Relaxed surfaces of HoCa2Zn3 (P4/mmm)

Miller indices refer to the conventional cell with roughly a = 3.6 Å, c = 10.9 Å. A slab's termination, or an adsorbate's site, needn't be the most stable one. Unless it was free, the lattice is the bulk crystal's, which may come from another functional.

A (110) slab (10 Ca, 5 Ho and 15 Zn atoms), relaxed in r2SCAN:
30
Lattice="5.091 0 0 0 10.8509 0 0 0 25.522" pbc="T T F"
Ca 0 3.541 7.536
Ca 0 7.309 7.536
Ho 0 0 7.823
Zn 2.546 1.582 7.842
Zn 2.546 5.425 7.85
Zn 2.546 9.269 7.842
Zn 0 5.425 10.023
Zn 0 1.702 10.186
Ca 2.546 3.573 10.22
Ca 2.546 7.278 10.22
Zn 0 9.149 10.186
Ho 2.546 0 10.313
Ho 0 0 12.761
Zn 2.546 1.721 12.761
Ca 0 3.599 12.761
Zn 2.546 5.425 12.761
Ca 0 7.252 12.761
Zn 2.546 9.13 12.761
Ho 2.546 0 15.209
Zn 0 1.702 15.336
Ca 2.546 3.573 15.302
Ca 2.546 7.278 15.302
Zn 0 9.149 15.336
Zn 0 5.425 15.499
Ho 0 0 17.699
Zn 2.546 1.582 17.68
Zn 2.546 5.425 17.672
Zn 2.546 9.269 17.68
Ca 0 3.541 17.986
Ca 0 7.309 17.986

A (103) slab (10 Ca, 5 Ho and 15 Zn atoms), relaxed in r2SCAN:
30
Lattice="3.5999 0 0 0 15.3093 0 0 0 25.7676" pbc="T T F"
Ca 0 2.438 7.613
Ca 0 7.726 7.794
Ho 0 12.69 7.84
Zn 1.8 5.043 7.867
Zn 1.8 15.107 7.874
Zn 1.8 10.299 8.088
Zn 1.8 2.57 10.141
Zn 1.8 12.678 10.218
Ca 0 5.165 10.316
Ca 0 15.289 10.347
Zn 1.8 7.791 10.397
Ho 0 10.231 10.433
Ca 0 2.631 12.841
Zn 1.8 10.112 12.839
Zn 1.8 0.036 12.884
Zn 1.8 5.27 12.929
Ho 0 7.691 12.884
Ca 0 12.751 12.927
Ho 0 5.15 15.335
Ca 0 0.092 15.42
Zn 1.8 7.591 15.37
Zn 1.8 2.703 15.55
Ca 0 10.217 15.452
Zn 1.8 12.812 15.627
Zn 1.8 5.083 17.68
Zn 1.8 0.275 17.893
Ho 0 2.692 17.927
Zn 1.8 10.339 17.901
Ca 0 7.655 17.974
Ca 0 12.944 18.155

A (001) slab (2 Ca, 1 Ho and 3 Zn atoms), relaxed in r2SCAN with the first 2 atoms held:
6
Lattice="3.5999 0 0 0 3.5999 0 0 0 24.3391" pbc="T T F"
Zn 1.8 1.8 11.444
Ho 0 0 13.095
Zn 1.8 1.8 7.691
Ca 0 0 9.512
Zn 1.8 1.8 14.79
Ca 0 0 16.585

A (111) slab (20 Ca, 10 Ho and 30 Zn atoms), relaxed in r2SCAN:
60
Lattice="5.091 0 0 0 22.2909 0 0 0 27.7311" pbc="T T F"
Ca 2.546 6.648 7.949
Zn 0 4.838 8.056
Ca 0 17.441 8.153
Zn 0 8.442 8.69
Zn 2.546 19.375 8.696
Ho 0 20.911 9.004
Ho 2.546 10.041 9.052
Zn 2.546 0.207 9.361
Ca 0 2.217 9.519
Zn 0 11.598 9.479
Ca 2.546 13.59 9.617
Zn 2.546 4.202 9.827
Zn 0 15.298 10.399
Ca 0 5.99 10.617
Ca 2.546 17.057 10.712
Zn 2.546 7.824 10.941
Zn 0 18.816 11.018
Ho 0 9.438 11.444
Ho 2.546 20.492 11.432
Zn 0 22.173 11.652
Zn 2.546 11.138 11.777
Ca 2.546 1.75 12.077
Ca 0 12.906 12.305
Zn 0 3.472 12.418
Zn 2.546 14.632 12.565
Ca 2.546 5.319 12.968
Ca 0 16.469 13.203
Zn 0 7.218 13.478
Zn 2.546 18.338 13.544
Ho 2.546 8.82 13.866
Ho 0 19.965 13.866
Zn 2.546 21.593 14.188
Zn 0 10.422 14.254
Ca 0 1.171 14.528
Ca 2.546 12.321 14.763
Zn 2.546 3.008 15.166
Zn 0 14.168 15.313
Ca 0 4.734 15.426
Ca 2.546 15.89 15.654
Zn 2.546 6.502 15.954
Zn 0 17.757 16.079
Ho 0 8.202 16.287
Ho 2.546 19.439 16.299
Zn 0 21.114 16.713
Zn 2.546 9.815 16.791
Ca 2.546 0.583 17.019
Ca 0 11.65 17.114
Zn 0 2.342 17.332
Zn 2.546 13.438 17.904
Ca 2.546 4.05 18.114
Ca 0 15.423 18.212
Zn 0 6.042 18.253
Zn 2.546 17.433 18.371
Ho 2.546 7.599 18.679
Ho 0 19.019 18.727
Zn 0 9.198 19.042
Zn 2.546 20.555 19.036
Ca 0 0.199 19.578
Zn 0 12.802 19.675
Ca 2.546 10.991 19.782
